Relaxed structures: Sc3CoIn2

One point defect at a time was put into Sc3CoIn2: Sc vacancy (12-fold site); In vacancy; In interstitial. The perfect cell has 24 atoms. Its lattice was held, and the atoms relaxed.

A neutral Sc vacancy (12-fold site) in Sc3CoIn2 (P4/mmm), 24-atom cell, spin-polarized, relaxed in r2SCAN:
{"group": "I4/mmm", "cell": {"a": 6.563, "c": 22.497}, "sites": [["Co", "8f", 0.25, 0.25, 0.25], ["In", "16m", 0.2426, 0.2426, 0.089], ["Sc", "2b", 0, 0, 0.5], ["Sc", "4c", 0, 0.5, 0], ["Sc", "4e", 0, 0, 0.1837], ["Sc", "4e", 0, 0, 0.3169], ["Sc", "8g", 0, 0.5, 0.1825]]}

A neutral Sc vacancy (12-fold site) in Sc3CoIn2 (P4/mmm), 24-atom cell, spin-polarized, relaxed in PBEsol:
{"group": "I4/mmm", "cell": {"a": 6.344, "c": 22.986}, "sites": [["Co", "8f", 0.25, 0.25, 0.25], ["In", "16m", 0.2441, 0.2441, 0.089], ["Sc", "2b", 0, 0, 0.5], ["Sc", "4c", 0, 0.5, 0], ["Sc", "4e", 0, 0, 0.1847], ["Sc", "4e", 0, 0, 0.3146], ["Sc", "8g", 0, 0.5, 0.1841]]}

A neutral Sc vacancy (12-fold site) in Sc3CoIn2 (P4/mmm), 24-atom cell, spin-polarized, relaxed in r2SCAN+rVV10:
{"group": "I4/mmm", "cell": {"a": 6.538, "c": 22.394}, "sites": [["Co", "8f", 0.25, 0.25, 0.25], ["In", "16m", 0.242, 0.242, 0.0889], ["Sc", "2b", 0, 0, 0.5], ["Sc", "4c", 0, 0.5, 0], ["Sc", "4e", 0, 0, 0.1838], ["Sc", "4e", 0, 0, 0.3173], ["Sc", "8g", 0, 0.5, 0.1823]]}

A neutral In vacancy in Sc3CoIn2 (P4/mmm), 24-atom cell, spin-polarized, relaxed in r2SCAN:
{"group": "I4mm", "cell": {"a": 6.563, "c": 22.497}, "sites": [["Co", "2a", 0, 0, 0.5025], ["Co", "2a", 0, 0, 0.9931], ["Co", "4b", 0, 0.5, 0.4978], ["In", "2a", 0, 0, 0.1639], ["In", "2a", 0, 0, 0.6582], ["In", "2a", 0, 0, 0.8445], ["In", "4b", 0, 0.5, 0.1599], ["In", "4b", 0, 0.5, 0.3421], ["Sc", "8c", 0.2416, 0.2416, 0.4304], ["Sc", "8c", 0.2469, 0.2469, 0.0648], ["Sc", "8c", 0.2491, 0.2491, 0.254]]}

A neutral In vacancy in Sc3CoIn2 (P4/mmm), 24-atom cell, spin-polarized, relaxed in PBEsol:
{"group": "I4mm", "cell": {"a": 6.344, "c": 22.986}, "sites": [["Co", "2a", 0, 0, 0.5023], ["Co", "2a", 0, 0, 0.9925], ["Co", "4b", 0, 0.5, 0.4981], ["In", "2a", 0, 0, 0.1636], ["In", "2a", 0, 0, 0.6579], ["In", "2a", 0, 0, 0.8435], ["In", "4b", 0, 0.5, 0.1598], ["In", "4b", 0, 0.5, 0.3416], ["Sc", "8c", 0.2445, 0.2445, 0.4329], ["Sc", "8c", 0.2467, 0.2467, 0.0637], ["Sc", "8c", 0.2496, 0.2496, 0.7533]]}

A neutral In vacancy in Sc3CoIn2 (P4/mmm), 24-atom cell, spin-polarized, relaxed in r2SCAN+rVV10:
{"group": "I4mm", "cell": {"a": 6.538, "c": 22.394}, "sites": [["Co", "2a", 0, 0, 0.5027], ["Co", "2a", 0, 0, 0.9929], ["Co", "4b", 0, 0.5, 0.4978], ["In", "2a", 0, 0, 0.1638], ["In", "2a", 0, 0, 0.6582], ["In", "2a", 0, 0, 0.8445], ["In", "4b", 0, 0.5, 0.1599], ["In", "4b", 0, 0.5, 0.3421], ["Sc", "8c", 0.2413, 0.2413, 0.4303], ["Sc", "8c", 0.2468, 0.2468, 0.0649], ["Sc", "8c", 0.2488, 0.2488, 0.2541]]}
